Relaxed point defects in LaAuO (P4/nmm)

Each is one defect in a periodic cell, named by the atoms that it adds and removes. Nearby atoms may have rearranged, and its site needn't be the most stable one. Unless it was free, the lattice is the bulk crystal's, which may come from another functional.

La in place of one Au atom (Au15La17O16, charge +3, atomic moments summing to 0.4 μB), relaxed in HSE06:
48
Lattice="0 8.1002 -7.5616 8.1002 0 -7.5616 -8.1002 0 -7.5616" pbc="T T T"
Au -2.147 6.077 -18.632
Au 0.894 5.318 -18.269
La -0.98 3.178 -16.394
La -4.902 7.104 -16.381
La 3.115 7.119 -16.274
La -0.988 7.097 -15.928
O -0.938 1.12 -15.283
O 1.133 3.189 -15.321
O -6.96 7.132 -15.261
O -2.966 3.118 -15.142
O -4.963 5.11 -15.128
O 3.145 5.117 -15.1
O 5.177 7.173 -15.138
O 1.119 7.114 -14.965
O -0.971 5.054 -14.918
O -3.035 7.12 -14.908
La 1.157 1.141 -14.304
La 5.194 5.157 -13.987
La -3.028 5.05 -13.754
La 1.151 5.056 -13.848
Au -5.016 2.939 -12.04
Au -0.862 2.95 -11.96
Au -0.968 7.137 -11.964
Au -5.163 7.343 -11.962
Au 3.325 7.44 -11.922
Au 2.214 2.295 -11.602
La 0.061 0.104 -11.332
Au 3.665 4.599 -11.333
Au -2.786 1.033 -10.715
Au 4.94 0.987 -10.734
Au 0.829 4.934 -10.749
Au -2.809 5.188 -10.629
La -4.897 3.185 -8.915
La -0.923 7.147 -8.874
La -0.951 3.085 -8.69
La 3.094 3.06 -8.681
O -4.9 1.126 -7.752
O -0.884 5.152 -7.559
O 3.105 1.038 -7.544
O -2.963 3.117 -7.526
O 1.08 3.076 -7.526
O -0.964 1.094 -7.394
La 5.174 1.105 -6.418
La 1.136 5.139 -6.39
La -3.022 1.133 -6.276
La 1.105 1.077 -6.232
Au -0.838 3.299 -4.378
Au 1.115 1.123 -3.144

La in place of one Au atom (Au15La17O16, charge +2), loosely relaxed in HSE06:
48
Lattice="0 8.1002 -7.5616 8.1002 0 -7.5616 -8.1002 0 -7.5616" pbc="T T T"
Au -2.056 6.055 -18.622
Au 0.987 5.274 -18.292
La -1.005 3.216 -16.401
La -4.904 7.121 -16.398
La 3.055 7.167 -16.257
La -0.979 7.145 -15.905
O 1.109 3.192 -15.306
O 5.148 7.214 -15.183
O -2.989 3.136 -15.118
O -4.987 5.142 -15.126
O 3.12 5.137 -15.111
O -0.973 5.076 -14.931
O -3.04 7.148 -14.92
O 1.11 7.138 -14.904
La 1.11 1.132 -14.317
La 5.179 5.205 -14.03
La -3.04 5.082 -13.774
La 1.138 5.058 -13.835
Au -5.061 3.135 -12.021
Au -0.993 7.05 -12.003
Au -0.812 3.003 -11.944
Au 3.313 7.146 -11.946
Au -5.127 7.265 -11.946
Au 2.188 2.233 -11.626
La 0.075 0.089 -11.333
Au 4.251 4.008 -11.327
Au -2.839 0.962 -10.72
Au 4.866 1.06 -10.712
Au 1.099 4.968 -10.725
Au -2.948 5.188 -10.656
La -4.923 3.191 -8.896
La -0.959 7.174 -8.931
La -0.956 3.081 -8.703
La 3.049 3.079 -8.641
O 7.121 1.141 -7.762
O 1.114 7.148 -7.763
O -4.921 1.128 -7.736
O -0.918 5.178 -7.631
O 3.08 1.073 -7.476
O -2.979 3.137 -7.543
O 1.042 3.106 -7.488
O -0.982 1.135 -7.342
La 5.172 1.111 -6.403
La 1.085 5.203 -6.413
La -3.059 1.158 -6.262
La 1.087 1.109 -6.176
Au -0.903 3.356 -4.393
Au 1.162 1.194 -3.106

One La vacancy (Au16La15O16, charge +1), loosely relaxed in r2SCAN:
47
Lattice="0 8.1002 -7.5616 8.1002 0 -7.5616 -8.1002 0 -7.5616" pbc="T T T"
Au -0.947 7.18 -19.213
Au 2.93 7.29 -19.085
Au 1.147 5.115 -18.632
La -5.121 7.119 -16.403
La -0.973 2.971 -16.17
La -1.048 7.034 -16.188
La 3.085 7.013 -16.131
O 1.035 3.257 -15.313
O -5.033 5.063 -15.082
O -3.067 7.031 -15.078
O 1.006 7.047 -15.075
O -3.064 3.059 -14.996
O 3.069 5.019 -15.005
O -1.061 5.062 -14.996
O 5.08 7.032 -15.001
La 5.09 5.008 -13.933
La 1.005 4.951 -13.816
La -3.054 5.051 -13.76
Au -5.056 3.007 -11.973
Au -1.02 7.054 -11.973
Au 3.025 7.089 -11.972
Au 0.936 1.183 -11.856
Au -1.083 3.102 -11.942
Au 3.048 3.072 -11.653
Au 5.103 0.984 -11.065
Au 5.097 5.144 -10.976
Au -2.998 1.004 -10.691
Au 1.004 5.008 -10.693
Au -3.094 5.085 -10.647
La -5.1 2.988 -8.825
La -1.034 3.031 -8.837
La -0.988 7.101 -8.825
La 3.065 3.045 -8.629
O -4.944 1.001 -7.779
O 0.998 6.943 -7.777
O 6.849 0.965 -7.743
O -1.007 1.003 -7.564
O -3.013 3.026 -7.568
O 0.997 3.006 -7.565
O -1.029 5.013 -7.573
O 3.052 0.994 -7.519
La -3.148 0.992 -6.478
La 1.004 5.144 -6.48
La 1.009 0.992 -6.288
La 5.15 0.997 -6.254
Au -0.924 3.05 -4.037
Au 1.006 0.989 -3.21

One La vacancy (Au16La15O16, charge +3), loosely relaxed in r2SCAN:
47
Lattice="0 8.1002 -7.5616 8.1002 0 -7.5616 -8.1002 0 -7.5616" pbc="T T T"
Au -0.961 7.115 -19.16
Au 1.175 5.107 -18.6
La -0.999 3.012 -16.295
La -5.103 7.116 -16.279
La -1.053 7.056 -16.158
La 3.047 7.061 -16.202
O 1.03 3.252 -15.434
O 1.006 7.072 -15.058
O -3.046 3.078 -15.017
O -5.034 5.067 -15.011
O -1.065 5.056 -15.014
O 3.06 5.07 -15.048
O -3.053 7.045 -15.011
O 5.042 7.057 -15.048
La 1.013 4.931 -13.963
La 5.053 5.064 -13.89
La -3.05 5.061 -13.726
Au -5.048 3.028 -11.979
Au -1.011 7.069 -11.978
Au 1.038 1.016 -11.697
Au 3.044 3.02 -11.598
Au 2.974 7.081 -11.64
Au -1.015 2.959 -11.52
Au -5.007 7.168 -11.528
Au -3.076 1.027 -11.045
Au 5.156 0.992 -11.048
Au 0.905 5.029 -11.036
Au 5.092 5.071 -10.926
Au -3.032 5.053 -10.612
La -5.073 3.034 -8.878
La -1.017 7.092 -8.875
La -1.047 3.061 -8.641
La 3.053 3.07 -8.6
O -4.866 1.044 -7.858
O 6.869 0.987 -7.862
O 0.971 6.879 -7.853
O -1.031 1.016 -7.504
O 3.037 1.01 -7.509
O 0.996 3.049 -7.499
O -3.039 3.069 -7.485
O -1.055 5.055 -7.488
La -3.175 1.021 -6.402
La 5.179 1.004 -6.403
La 0.99 5.189 -6.396
La 1.004 1.013 -6.241
Au -0.893 3.053 -4.087
Au 1.019 1.002 -3.222

One La vacancy (Au16La15O16, charge -1), loosely relaxed in r2SCAN:
47
Lattice="0 8.1002 -7.5616 8.1002 0 -7.5616 -8.1002 0 -7.5616" pbc="T T T"
Au -0.975 7.12 -19.214
Au 0.993 5.092 -18.249
La -0.96 2.984 -16.29
La -5.111 7.144 -16.294
La 3.071 7.055 -16.327
La -1.05 7.05 -16.199
O 1.018 3.214 -15.265
O 3.057 5.072 -15.08
O 1.019 7.086 -15.117
O 5.054 7.07 -15.078
O -3.038 3.072 -15.028
O -5.031 5.065 -15.033
O -1.047 5.063 -15.029
O -3.038 7.053 -15.027
La 1.011 4.98 -13.876
La 5.066 5.06 -13.945
La -3.039 5.062 -13.744
Au -5.084 3.013 -11.976
Au -0.99 7.107 -11.98
Au 3.034 7.112 -11.952
Au 1.013 1.012 -11.877
Au -0.988 3.037 -11.925
Au -5.082 7.088 -11.923
Au 3 3.004 -11.648
Au 5.057 5.068 -10.97
Au -2.985 1.011 -10.688
Au 5.01 1.012 -10.687
Au 1.032 5.032 -10.682
Au -3.038 5.066 -10.627
La -5.109 2.99 -8.785
La -1.045 3.07 -8.766
La -0.969 7.136 -8.79
La 3.077 3.072 -8.638
O -4.888 1.02 -7.7
O 6.915 1.006 -7.701
O 1.007 6.908 -7.699
O -1.011 1.019 -7.559
O 3.038 1.005 -7.557
O 1.006 3.035 -7.559
O -3.027 3.054 -7.52
O -1.025 5.057 -7.521
La -3.12 1.013 -6.313
La 1.013 1.013 -6.298
La 5.145 1.016 -6.313
La 1.015 5.137 -6.304
Au -1.01 3.013 -4.389
Au 1.013 1.01 -3.182

One La vacancy (Au16La15O16, atomic moments summing to 0.6 μB), loosely relaxed in r2SCAN:
47
Lattice="0 8.1002 -7.5616 8.1002 0 -7.5616 -8.1002 0 -7.5616" pbc="T T T"
Au -0.851 7.257 -19.216
Au 1.087 5.118 -18.439
La -5.132 7.119 -16.338
La -0.983 2.965 -16.247
La -1.063 7.03 -16.182
La 3.066 7.022 -16.226
O 1.007 3.214 -15.293
O -5.045 5.047 -15.055
O 1.002 7.051 -15.094
O -3.065 3.052 -15.025
O -1.07 5.045 -15.02
O 3.044 5.028 -15.049
O -3.068 7.03 -15.04
O 5.055 7.043 -15.039
La 5.061 5.018 -13.95
La 0.992 4.949 -13.849
La -3.06 5.039 -13.756
Au -5.1 3.002 -11.978
Au -1.039 7.065 -11.976
Au 3.024 7.103 -11.962
Au 1.065 1.204 -11.886
Au -1.037 3.074 -11.932
Au 3.135 3.149 -11.668
Au -5.148 7.184 -11.709
Au 5.184 5.234 -10.984
Au 5.024 0.971 -10.866
Au -2.99 1.011 -10.687
Au 1.016 5.016 -10.688
Au -3.094 5.051 -10.646
La -5.118 2.969 -8.804
La -1.051 3.036 -8.796
La -0.986 7.105 -8.796
La 3.051 3.042 -8.635
O -4.931 0.996 -7.723
O 6.878 0.977 -7.716
O 0.989 6.918 -7.719
O -1.022 0.999 -7.555
O 0.987 3.004 -7.564
O 3.031 0.986 -7.543
O -3.035 3.021 -7.542
O -1.037 5.02 -7.541
La -3.141 0.991 -6.382
La 0.999 5.12 -6.392
La 0.998 0.989 -6.293
La 5.134 1.001 -6.285
Au -0.959 3.039 -4.236
Au 0.978 0.979 -3.19

One La vacancy (Au16La15O16, charge +2, atomic moments summing to 0.6 μB), loosely relaxed in r2SCAN:
47
Lattice="0 8.1002 -7.5616 8.1002 0 -7.5616 -8.1002 0 -7.5616" pbc="T T T"
Au -0.915 7.223 -19.181
Au 3.019 7.31 -19.087
Au 1.192 5.173 -18.636
La -5.122 7.095 -16.363
La -0.992 2.963 -16.222
La -1.054 7.015 -16.167
La 3.063 7.008 -16.157
O 1.024 3.225 -15.365
O -5.041 5.043 -15.063
O -3.073 7.014 -15.058
O 1 7.029 -15.061
O -3.061 3.042 -14.999
O -1.069 5.031 -14.996
O 3.056 5.014 -15.022
O 5.059 7.021 -15.019
La 1.002 4.914 -13.886
La 5.07 5.005 -13.927
La -3.064 5.038 -13.75
Au -5.07 3.022 -11.983
Au -1.037 7.061 -11.985
Au 1.004 1.196 -11.764
Au 3.005 7.108 -11.836
Au -1.073 3.096 -11.74
Au 3.088 3.135 -11.618
Au 5.161 1.05 -11.074
Au 5.144 5.186 -10.974
Au -3.029 1.073 -10.87
Au 0.94 5.05 -10.869
Au -3.097 5.072 -10.642
La -5.1 2.986 -8.856
La -1.01 7.078 -8.854
La -1.044 3.016 -8.744
La 3.055 3.026 -8.612
O -4.921 0.994 -7.829
O 6.858 0.95 -7.788
O 0.98 6.895 -7.823
O -1.029 0.983 -7.537
O 3.041 0.975 -7.508
O -3.033 3.019 -7.542
O 0.99 3.001 -7.538
O -1.045 5.008 -7.546
La -3.174 0.98 -6.454
La 0.991 5.142 -6.455
La 0.999 0.974 -6.269
La 5.156 0.975 -6.324
Au -0.864 3.109 -4.052
Au 1.003 0.991 -3.221

One La vacancy (Au16La15O16, charge +3), loosely relaxed in HSE06:
47
Lattice="0 8.1002 -7.5616 8.1002 0 -7.5616 -8.1002 0 -7.5616" pbc="T T T"
Au -0.967 7.108 -19.144
Au 1.182 5.116 -18.637
La -0.988 3 -16.25
La -5.112 7.122 -16.249
La 3.054 7.057 -16.186
La -1.053 7.056 -16.14
O 1.037 3.263 -15.419
O 1.007 7.078 -15.068
O -3.049 3.079 -15.017
O -5.032 5.063 -15.01
O -1.067 5.058 -15.011
O 3.059 5.071 -15.04
O -3.052 7.043 -15.01
O 5.04 7.054 -15.04
La 1.009 4.954 -13.984
La 5.053 5.06 -13.913
La -3.048 5.059 -13.752
Au -5.047 3.031 -11.967
Au -1.018 7.064 -11.964
Au 1.045 1.019 -11.607
Au 3.056 3.04 -11.586
Au 2.961 7.08 -11.619
Au -1.029 2.958 -11.526
Au -4.987 7.174 -11.529
Au -3.085 1.02 -11.076
Au 5.168 1.007 -11.081
Au 0.903 5.026 -11.072
Au 5.094 5.082 -10.972
Au -3.034 5.048 -10.654
La -5.073 3.033 -8.848
La -1.02 7.086 -8.845
La -1.051 3.065 -8.627
La 3.053 3.065 -8.583
O 6.852 0.976 -7.853
O -4.847 1.045 -7.85
O 0.967 6.861 -7.847
O -1.031 1.017 -7.508
O 3.031 1.006 -7.511
O 0.995 3.043 -7.508
O -3.036 3.066 -7.478
O -1.054 5.049 -7.479
La -3.154 1.017 -6.418
La 5.155 1.007 -6.427
La 0.994 5.165 -6.418
La 1.001 1.011 -6.278
Au -0.887 3.07 -4.058
Au 1.012 1.007 -3.245

One La vacancy (Au16La15O16, charge +1), loosely relaxed in HSE06:
47
Lattice="0 8.1002 -7.5616 8.1002 0 -7.5616 -8.1002 0 -7.5616" pbc="T T T"
Au -0.935 7.182 -19.197
Au 2.918 7.317 -19.073
Au 1.175 5.109 -18.652
La -5.123 7.118 -16.364
La -1.048 7.037 -16.182
La -0.967 2.962 -16.146
La 3.084 7.012 -16.132
O 1.04 3.285 -15.325
O -5.034 5.053 -15.08
O -3.059 7.028 -15.078
O 1.009 7.051 -15.092
O -3.07 3.056 -15.008
O 3.066 5.026 -15.005
O -1.06 5.066 -15.007
O 5.071 7.032 -15.007
La 5.082 5.015 -13.949
La -3.049 5.044 -13.79
La 1.003 4.968 -13.838
Au -5.047 2.991 -11.956
Au -1.016 7.027 -11.955
Au -1.121 3.138 -11.929
Au 3.013 7.101 -11.933
Au 0.916 1.218 -11.795
Au 3.06 3.086 -11.634
Au 5.127 0.983 -11.085
Au 5.092 5.168 -11.012
Au -3.006 1.012 -10.715
Au 1 5.016 -10.713
Au -3.11 5.077 -10.667
La -5.089 2.99 -8.797
La -1.038 3.034 -8.817
La -0.99 7.086 -8.798
La 3.058 3.042 -8.624
O -4.91 1.001 -7.783
O 6.815 0.954 -7.758
O 0.995 6.906 -7.779
O -0.998 1.002 -7.568
O -3.006 3.027 -7.555
O 0.995 2.992 -7.571
O -1.03 5.003 -7.558
O 3.044 0.988 -7.533
La -3.124 0.988 -6.487
La 1.007 5.114 -6.488
La 1.015 0.982 -6.313
La 5.128 0.995 -6.279
Au -0.907 3.061 -3.998
Au 1.01 0.972 -3.224

One La vacancy (Au16La15O16, atomic moments summing to 0.5 μB), loosely relaxed in HSE06:
47
Lattice="0 8.1002 -7.5616 8.1002 0 -7.5616 -8.1002 0 -7.5616" pbc="T T T"
Au -0.841 7.257 -19.197
Au 1.098 5.105 -18.469
La -5.134 7.121 -16.304
La -0.978 2.962 -16.211
La -1.062 7.034 -16.175
La 3.063 7.021 -16.218
O 1.014 3.249 -15.304
O -5.045 5.044 -15.057
O 1.003 7.06 -15.102
O -3.07 3.051 -15.026
O 3.042 5.037 -15.042
O -1.07 5.051 -15.019
O -3.064 7.03 -15.043
O 5.046 7.045 -15.041
La 5.058 5.023 -13.967
La 0.989 4.967 -13.865
La -3.061 5.037 -13.776
Au -5.087 2.989 -11.96
Au -1.041 7.038 -11.959
Au -1.063 3.096 -11.922
Au 3.016 7.111 -11.908
Au 1.062 1.226 -11.824
Au -5.147 7.179 -11.705
Au 3.159 3.172 -11.638
Au 5.196 5.25 -11.029
Au 5.037 0.956 -10.898
Au -2.999 1.012 -10.714
Au -3.105 5.039 -10.665
Au 1.01 5.024 -10.719
La -5.11 2.98 -8.785
La -1.055 3.039 -8.784
La -0.994 7.096 -8.782
La 3.045 3.038 -8.621
O -4.9 1.002 -7.734
O 6.84 0.968 -7.734
O 0.984 6.885 -7.735
O -1.017 1.002 -7.557
O 0.983 2.995 -7.569
O 3.023 0.981 -7.544
O -3.028 3.023 -7.538
O -1.038 5.014 -7.537
La -3.124 0.991 -6.398
La 1.001 5.1 -6.411
La 0.998 0.987 -6.309
La 5.116 0.999 -6.305
Au -0.95 3.036 -4.179
Au 0.985 0.967 -3.213

One La vacancy (Au16La15O16, charge -1), relaxed in HSE06:
47
Lattice="0 8.1002 -7.5616 8.1002 0 -7.5616 -8.1002 0 -7.5616" pbc="T T T"
Au -0.984 7.112 -19.208
Au 1.003 5.092 -18.274
La -0.956 2.982 -16.257
La -5.119 7.143 -16.258
La 3.069 7.056 -16.308
La -1.045 7.057 -16.184
O 1.023 3.227 -15.261
O 3.051 5.074 -15.078
O 1.02 7.095 -15.122
O 5.052 7.074 -15.079
O -3.042 3.072 -15.033
O -5.026 5.058 -15.034
O -1.048 5.068 -15.034
O -3.035 7.05 -15.033
La 5.064 5.061 -13.971
La 1.005 4.996 -13.891
La -3.037 5.061 -13.765
Au -5.076 3.02 -11.955
Au -0.996 7.101 -11.956
Au 1.013 1.012 -11.89
Au -1 3.048 -11.902
Au -5.073 7.076 -11.901
Au 3.03 7.116 -11.903
Au 3.011 3.011 -11.648
Au 5.06 5.066 -11.007
Au -2.988 1.025 -10.713
Au 5.012 1 -10.712
Au 1.023 5.034 -10.713
Au -3.038 5.066 -10.65
La -5.106 2.995 -8.763
La -1.044 3.068 -8.75
La -0.967 7.131 -8.763
La 3.071 3.068 -8.622
O -4.872 1.024 -7.7
O 6.899 1.001 -7.7
O 1.003 6.897 -7.698
O -1.004 1.022 -7.561
O 3.031 1.003 -7.56
O 1.004 3.029 -7.562
O -3.025 3.049 -7.519
O -1.023 5.051 -7.518
La -3.105 1.006 -6.33
La 1.013 1.014 -6.315
La 5.131 1.019 -6.329
La 1.02 5.129 -6.329
Au -1.005 3.009 -4.34
Au 1.012 1.012 -3.207

One La vacancy (Au16La15O16, charge +2, atomic moments summing to 0.5 μB), relaxed in HSE06:
47
Lattice="0 8.1002 -7.5616 8.1002 0 -7.5616 -8.1002 0 -7.5616" pbc="T T T"
Au -0.894 7.235 -19.164
Au 3.034 7.324 -19.076
Au 1.215 5.173 -18.651
La -5.128 7.095 -16.32
La -0.988 2.954 -16.198
La -1.058 7.018 -16.168
La 3.059 7.008 -16.16
O 1.026 3.251 -15.37
O -5.043 5.031 -15.064
O -3.066 7.009 -15.06
O 0.998 7.04 -15.083
O -3.071 3.04 -15.013
O -1.073 5.036 -15.008
O 3.052 5.023 -15.022
O 5.045 7.019 -15.023
La 0.996 4.938 -13.91
La 5.062 5.007 -13.939
La -3.062 5.028 -13.778
Au -5.072 3.013 -11.973
Au -1.047 7.036 -11.965
Au 2.993 7.111 -11.781
Au 1.018 1.224 -11.687
Au -1.095 3.107 -11.729
Au 3.11 3.153 -11.602
Au 5.195 1.066 -11.094
Au 5.157 5.203 -11.005
Au -3.033 1.071 -10.9
Au 0.938 5.045 -10.898
Au -3.122 5.065 -10.655
La -5.095 2.989 -8.826
La -1.016 7.067 -8.823
La -1.051 3.02 -8.729
La 3.047 3.024 -8.613
O 6.823 0.941 -7.796
O -4.887 0.996 -7.83
O 0.973 6.858 -7.821
O 0.987 2.989 -7.554
O -1.022 0.982 -7.548
O 3.028 0.972 -7.527
O -3.027 3.017 -7.53
O -1.048 4.998 -7.532
La -3.149 0.974 -6.464
La 0.995 5.11 -6.463
La 0.998 0.973 -6.296
La 5.127 0.975 -6.349
Au -0.84 3.126 -4.018
Au 0.995 0.98 -3.232

One interstitial La atom (Au16La17O16, charge +3), loosely relaxed in r2SCAN:
49
Lattice="0 8.1002 -7.5616 8.1002 0 -7.5616 -8.1002 0 -7.5616" pbc="T T T"
Au -1.117 7.02 -19.594
Au 0.766 4.977 -18.232
La -1.053 3.114 -16.4
La -0.983 7.025 -16.397
La 3.036 7.016 -16.314
La -5.051 7.168 -16.215
O 3.043 4.998 -15.157
O -5.069 5.138 -15.156
O 0.975 2.997 -15.133
O -1.012 5.067 -15.113
O -7.128 7.147 -15.109
O -2.993 7.143 -15.112
O 1.047 7.064 -15.128
O 5.035 7.055 -15.123
La 0.601 1.043 -13.966
La -3.016 5.062 -13.921
La 0.987 5.073 -13.916
La 5.092 5.059 -13.902
Au -1.256 2.913 -12.042
Au -5.074 3.017 -11.964
Au 3.029 7.035 -11.955
Au -0.749 7.234 -12.035
La 3.047 0.896 -11.928
Au 2.949 3.948 -11.737
Au -4.958 5.979 -11.656
Au 0.438 0.978 -10.764
Au 5.644 1.063 -10.774
Au 0.536 4.968 -10.787
Au -2.465 5.183 -10.793
Au 5.241 5.18 -10.667
Au -3.147 1.016 -10.632
La -0.989 3.087 -8.819
La 3.037 3.115 -8.769
La -1.031 7.063 -8.804
La -5.077 2.978 -8.678
O -0.858 1.015 -7.72
O 3.038 1.017 -7.667
O 6.932 1.034 -7.713
O -3.007 2.995 -7.573
O 1.038 3.079 -7.568
O 5.021 3.068 -7.57
O -1.011 5.069 -7.567
O -5.062 0.987 -6.685
La -2.625 1.029 -6.407
La 1.102 1.027 -6.357
La 4.971 1.007 -6.353
La 0.986 5.074 -6.341
Au -0.922 3.129 -4.469
Au 1.122 1.013 -3.072

One interstitial La atom (Au16La17O16, charge +1), loosely relaxed in r2SCAN:
49
Lattice="0 8.1002 -7.5616 8.1002 0 -7.5616 -8.1002 0 -7.5616" pbc="T T T"
La 3.071 8.094 -19.804
Au -1.073 7.158 -19.585
Au 0.553 5.091 -18.336
La -1.063 3.148 -16.453
La -1.034 7.092 -16.435
La 3.03 7.103 -16.332
La -5.059 7.172 -16.263
O 0.983 3.112 -15.202
O 3.023 5.073 -15.157
O 1.014 7.122 -15.162
O -1.006 5.098 -15.146
O -5.073 5.156 -15.105
O 5.047 7.106 -15.145
O -3.013 7.158 -15.011
O -7.089 7.167 -14.947
La 0.721 1.209 -13.952
La -3.004 5.036 -13.959
La 0.992 5.142 -13.898
La 5.046 5.132 -13.883
Au -1.112 2.97 -12.067
Au 2.836 3.148 -11.962
Au 3.019 7.101 -11.96
Au -0.807 7.447 -12.011
Au -5.069 2.572 -11.937
Au -4.923 5.284 -11.441
Au -2.248 5.322 -10.917
Au 0.808 1.04 -10.794
Au 5.264 1.132 -10.827
Au -2.995 0.977 -10.677
Au 0.956 5.204 -10.748
Au 4.965 5.212 -10.713
La 3.03 3.142 -8.878
La -0.96 3.181 -8.943
La -5.089 3.053 -8.755
La -0.968 7.127 -8.768
O -0.897 1.107 -7.784
O 3.029 1.062 -7.662
O 6.99 1.107 -7.685
O -3.013 3.127 -7.704
O 1.023 3.113 -7.632
O 5.022 3.091 -7.648
O -1.022 5.106 -7.565
O -5.051 0.971 -7.061
La -2.723 1.211 -6.505
La 4.999 1.038 -6.379
La 1.058 1.065 -6.419
La 0.966 5.05 -6.34
Au -1.16 3.184 -4.457
Au 1.086 0.967 -3.043

One interstitial La atom (Au16La17O16, charge +2, atomic moments summing to 0.4 μB), loosely relaxed in r2SCAN:
49
Lattice="0 8.1002 -7.5616 8.1002 0 -7.5616 -8.1002 0 -7.5616" pbc="T T T"
Au -1.076 7.145 -19.555
Au 0.635 5.11 -18.294
La -1.057 3.16 -16.429
La -1.043 7.096 -16.394
La 3.029 7.088 -16.291
La -5.071 7.182 -16.217
O 0.979 3.12 -15.161
O -1.007 5.104 -15.117
O 3.026 5.071 -15.106
O -5.08 5.157 -15.08
O 1.01 7.114 -15.129
O 5.043 7.107 -15.112
O -3.021 7.163 -14.971
O -7.094 7.173 -14.888
La 0.701 1.224 -13.921
La -3.009 5.032 -13.943
La 0.986 5.15 -13.86
La 5.053 5.131 -13.836
La -5.076 8.035 -12.239
Au -1.144 2.94 -12.033
Au -0.834 7.516 -11.955
Au -5.11 2.556 -11.898
Au 2.891 3.122 -11.946
Au 2.989 7.121 -11.932
Au -4.831 5.245 -11.397
Au -2.166 5.331 -10.913
Au 0.793 1.027 -10.756
Au 5.2 1.166 -10.805
Au 0.93 5.207 -10.717
Au 4.971 5.243 -10.657
Au -3.011 0.99 -10.634
La 3.018 3.144 -8.859
La -0.976 3.184 -8.895
La -5.089 3.053 -8.7
La -0.967 7.129 -8.716
O -0.908 1.104 -7.749
O 3.028 1.063 -7.651
O 6.98 1.117 -7.667
O -3.014 3.126 -7.642
O 1.017 3.11 -7.613
O 5.017 3.09 -7.638
O -1.026 5.105 -7.52
O -5.059 0.952 -6.986
La 1.054 1.062 -6.4
La 4.982 1.051 -6.359
La -2.722 1.206 -6.442
La 0.973 5.031 -6.31
Au -1.025 3.123 -4.429
Au 1.068 0.984 -2.991

One interstitial La atom (Au16La17O16, charge +3), relaxed in HSE06:
49
Lattice="0 8.1002 -7.5616 8.1002 0 -7.5616 -8.1002 0 -7.5616" pbc="T T T"
La 3.006 8.079 -19.668
Au -0.997 7.335 -19.547
Au 0.504 5.184 -18.404
La -1.035 3.161 -16.433
La -1.008 7.142 -16.356
La 3.067 7.123 -16.273
La -5.041 7.216 -16.132
O 1.041 3.092 -15.225
O -0.994 5.109 -15.158
O 3.048 5.102 -15.137
O -5.064 5.162 -15.116
O 1.046 7.134 -15.12
O 5.053 7.125 -15.076
O -7.123 7.182 -14.97
O -2.974 7.171 -14.973
La 0.691 1.225 -13.956
La -2.99 5.045 -13.96
La 0.99 5.13 -13.948
La 5.066 5.12 -13.873
Au -1.209 2.91 -12.029
Au -5.128 2.596 -11.945
Au 2.924 3.31 -11.904
Au -0.772 7.429 -11.939
Au 2.803 6.723 -11.73
Au -4.919 5.256 -11.402
Au 0.632 4.982 -10.867
Au -2.281 5.335 -10.876
Au 5.303 1.123 -10.807
Au 0.804 1.172 -10.709
Au 5.203 5.364 -10.739
Au -3.133 0.92 -10.629
La 3.025 3.136 -8.836
La -5.056 3.152 -8.805
La -1.018 3.161 -8.835
La -0.98 7.13 -8.733
O -0.905 1.111 -7.698
O 6.992 1.117 -7.715
O 5.041 3.109 -7.665
O 3.045 1.086 -7.622
O -3.063 3.096 -7.612
O 1.016 3.118 -7.63
O -1.036 5.099 -7.531
O -5.055 0.78 -6.709
La 1.059 1.086 -6.399
La 5.019 1.099 -6.39
La -2.706 1.19 -6.389
La 0.983 5.047 -6.369
Au -0.961 3.066 -4.415
Au 1.147 0.916 -3.06

One interstitial La atom (Au16La17O16, charge +2, atomic moments summing to 0.3 μB), loosely relaxed in HSE06:
49
Lattice="0 8.1002 -7.5616 8.1002 0 -7.5616 -8.1002 0 -7.5616" pbc="T T T"
Au -1.082 7.159 -19.544
Au 0.607 5.112 -18.368
La -1.057 3.16 -16.401
La -1.038 7.108 -16.381
La 3.037 7.097 -16.271
La -5.071 7.186 -16.196
O 0.977 3.121 -15.154
O -1.005 5.114 -15.131
O 3.029 5.072 -15.105
O -5.079 5.16 -15.076
O 1.008 7.12 -15.137
O 5.053 7.114 -15.111
O -3.023 7.17 -14.973
O -7.091 7.177 -14.893
La -3.003 5.043 -13.959
La 0.705 1.221 -13.932
La 5.06 5.136 -13.863
La 0.985 5.155 -13.882
La -5.102 7.995 -12.225
Au -1.136 2.934 -12.023
Au -5.099 2.527 -11.882
Au 2.893 3.125 -11.897
Au 2.984 7.132 -11.869
Au -0.811 7.538 -11.944
Au -4.83 5.195 -11.398
Au -2.163 5.357 -10.923
Au 0.772 1.028 -10.761
Au 5.191 1.17 -10.849
Au 0.898 5.21 -10.763
Au -2.993 0.959 -10.66
Au 4.995 5.249 -10.688
La -0.984 3.177 -8.884
La 3.021 3.143 -8.834
La -5.09 3.049 -8.68
La -0.966 7.14 -8.709
O -0.916 1.104 -7.738
O 6.985 1.117 -7.662
O 3.034 1.068 -7.639
O -3.013 3.124 -7.634
O 1.012 3.108 -7.621
O 5.021 3.094 -7.631
O -1.026 5.109 -7.541
O -5.062 0.952 -6.976
La 1.056 1.065 -6.417
La 4.992 1.057 -6.37
La -2.733 1.202 -6.448
La 0.969 5.033 -6.343
Au -1.014 3.079 -4.379
Au 1.064 1 -2.986
